Relaxed structures from a DFT study of these cases:
- solid Hf(C5H4Me)2Cl2; molecular crystal, 4 formula units per primitive cell
- gaseous Hf(C5H4Me)2Cl2; 4 formula units per primitive cell

They can include metastable forms, forms that only their symmetry keeps from distorting, and reference structures, such as a clean host or a free molecule. Many lattices were held, and may come from another functional.

The crystal (HfC12H14Cl2), relaxed in rev-vdW-DF2 with the lattice free:
{"group": "Pnma", "cell": {"a": 12.169, "b": 15.259, "c": 6.447}, "sites": [["C", "8d", 0.0122, 0.1114, 0.2792], ["C", "8d", 0.0158, 0.1472, 0.6249], ["C", "8d", 0.0775, 0.1498, 0.4368], ["C", "8d", 0.0865, 0.6064, 0.4188], ["C", "8d", 0.09, 0.5844, 0.6333], ["C", "8d", 0.1814, 0.5395, 0.746], ["Cl", "4c", 0.1322, 0.75, 0.9688], ["Cl", "4c", 0.2291, 0.25, 0.9867], ["H", "8d", 0.0349, 0.1052, 0.1163], ["H", "8d", 0.0428, 0.1719, 0.7748], ["H", "8d", 0.1528, 0.5965, 0.308], ["H", "8d", 0.1601, 0.1761, 0.4183], ["H", "8d", 0.1697, 0.0322, 0.7416], ["H", "8d", 0.1841, 0.5599, 0.9097], ["H", "8d", 0.2384, 0.0543, 0.1756], ["Hf", "4c", 0.0806, 0.75, 0.605]]}

A free molecule (12 C, 2 Cl, 14 H and 1 Hf atoms), relaxed in rev-vdW-DF2:
29
pbc="F F F"
H -0.396 0.869 3.64
H -1.359 2.111 2.803
H 0.076 2.584 3.748
H -2.126 -3.094 -0.251
H -3.089 -1.852 -1.088
H -2.476 -3.261 -1.99
H 1.585 2.328 -1.256
H 3.052 0.435 0.019
H 0.861 0.669 -2.884
H 2.328 -1.223 -1.609
H -0.372 3.114 0.42
H 1.982 0.078 2.465
H -1.735 -0.009 -2.646
H 0.619 -3.044 -0.6
Cl -2.3 0.885 0.122
Cl -0.348 -1.632 1.818
C -0.337 1.812 3.077
C -2.236 -2.538 -1.193
C 1.411 1.946 -0.253
C 2.183 0.951 0.417
C 0.473 -0.202 -2.362
C 1.245 -1.197 -1.691
C 0.4 2.38 0.64
C 1.637 0.785 1.714
C -0.89 -0.574 -2.261
C 0.347 -2.17 -1.186
C 0.522 1.658 1.861
C -0.983 -1.789 -1.523
Hf -0.071 -0.02 0.052

A free molecule (12 C, 2 Cl, 14 H and 1 Hf atoms), relaxed in rev-vdW-DF2:
29
pbc="F F F"
H 0.25 -3.195 -3.171
H -0.916 -1.853 -3.056
H -1.017 -3.213 -1.918
H -3.308 1.324 1.225
H -2.546 0.973 2.796
H -2.908 2.656 2.339
H 2.665 -1.567 1.105
H 2.876 0.468 -0.661
H 2.145 1.854 1.261
H 0.994 2.373 -1.145
H 0.797 -3.276 0.175
H 1.086 0.03 -2.643
H 0.169 1.422 3.036
H -1.677 2.248 -0.817
Cl -0.292 -1.389 2.397
Cl -2.168 -0.718 -0.636
C -0.321 -2.566 -2.469
C -2.567 1.681 1.954
C 2.108 -1.457 0.177
C 2.206 -0.384 -0.74
C 1.079 1.881 1.048
C 0.473 2.159 -0.214
C 1.124 -2.363 -0.318
C 1.26 -0.611 -1.78
C 0.038 1.679 1.989
C -0.931 2.113 -0.037
C 0.624 -1.867 -1.546
C -1.213 1.808 1.327
Hf -0.031 -0.207 0.321
